Relaxed surfaces of NiNb4S8 (P63/mmc)

Miller indices refer to the conventional cell with roughly a = 6.7 Å, c = 12.0 Å. A slab's termination, or an adsorbate's site, needn't be the most stable one. Unless it was free, the lattice is the bulk crystal's, which may come from another functional.

A (0001) slab (16 Nb, 4 Ni and 32 S atoms, net moment 3.6 μB), relaxed in RPBE:
52
Lattice="6.7435 0 0 0 11.6802 0 0 0 27.0221" pbc="T T F"
Ni 0 11.673 7.866
S 0 3.907 8.845
S 3.372 9.72 8.835
S 1.704 0.979 8.883
S 5.04 0.979 8.883
S 3.372 3.892 8.9
S 1.677 6.822 8.899
S 5.066 6.822 8.899
S 0 9.705 8.884
Nb 3.372 5.85 10.41
Nb 1.633 2.958 10.457
Nb 5.111 2.958 10.457
Nb 0 5.795 10.46
Nb 1.749 8.789 10.459
Nb 4.995 8.789 10.459
Nb 3.372 11.591 10.457
Nb 0 11.672 10.491
S 1.689 0.975 12.01
S 5.054 0.975 12.01
S 0 3.898 12.041
S 3.372 3.913 12.006
S 1.698 6.808 12.011
S 5.045 6.808 12.011
S 0 9.728 12.015
S 3.372 9.729 12.056
Ni 0 0 13.527
Ni 3.372 5.84 13.495
S 0 1.927 15.016
S 3.372 1.942 14.981
S 1.683 4.865 15.012
S 5.061 4.865 15.012
S 0 7.791 14.966
S 3.372 7.793 15.007
S 1.673 10.712 15.011
S 5.07 10.712 15.011
Nb 3.372 5.848 16.531
Nb 3.372 0.045 16.562
Nb 1.739 2.882 16.565
Nb 5.004 2.882 16.565
Nb 0 5.929 16.565
Nb 1.623 8.731 16.564
Nb 5.121 8.731 16.564
Nb 0 11.67 16.612
S 0 1.948 18.122
S 1.668 4.861 18.139
S 5.075 4.861 18.139
S 3.372 7.815 18.138
S 1.695 10.698 18.123
S 5.049 10.698 18.123
S 3.372 1.933 18.177
S 0 7.8 18.188
Ni 3.372 5.847 19.157

A (0001) slab with OH added as an adsorbate (1 H, 16 Nb, 4 Ni, 1 O and 32 S atoms, net moment 4.7 μB), relaxed in RPBE with the first 27 atoms held:
54
Lattice="6.7435 0 0 0 11.6802 0 0 0 27.0221" pbc="T T F"
Ni 0 11.673 6.616
S 1.704 0.979 7.633
S 5.04 0.979 7.633
S 0 3.907 7.595
S 1.677 6.822 7.649
S 5.066 6.822 7.649
S 0 9.705 7.635
S 3.372 9.72 7.585
S 3.372 3.892 7.65
Nb 1.633 2.958 9.207
Nb 5.111 2.958 9.207
Nb 0 5.795 9.21
Nb 3.372 5.85 9.16
Nb 1.749 8.789 9.209
Nb 4.995 8.789 9.209
Nb 3.372 11.591 9.207
Nb 0 11.672 9.241
S 1.689 0.975 10.76
S 5.055 0.975 10.76
S 0 3.898 10.791
S 3.372 3.913 10.756
S 1.698 6.808 10.761
S 5.045 6.808 10.761
S 0 9.728 10.765
S 3.372 9.729 10.806
Ni 3.372 5.84 12.245
Ni 0 0 12.277
S 3.382 1.946 13.731
S 0.012 7.796 13.719
S 0.007 1.927 13.767
S 1.702 4.878 13.763
S 5.063 4.876 13.76
S 3.381 7.79 13.76
S 1.682 10.711 13.763
S 5.081 10.714 13.766
Nb 3.378 0.045 15.316
Nb 1.747 2.886 15.312
Nb 5.011 2.894 15.316
Nb 0.004 5.935 15.314
Nb 3.387 5.856 15.32
Nb 1.638 8.729 15.321
Nb 5.127 8.727 15.317
Nb 0.012 11.672 15.365
S 3.38 1.938 16.927
S 0.006 1.956 16.871
S 1.689 4.87 16.867
S 5.073 4.877 16.888
S 0.012 7.803 16.94
S 3.386 7.798 16.894
S 1.705 10.697 16.878
S 5.056 10.698 16.873
Ni 3.366 5.834 18.122
O 3.04 5.645 19.866
H 2.24 5.169 20.148
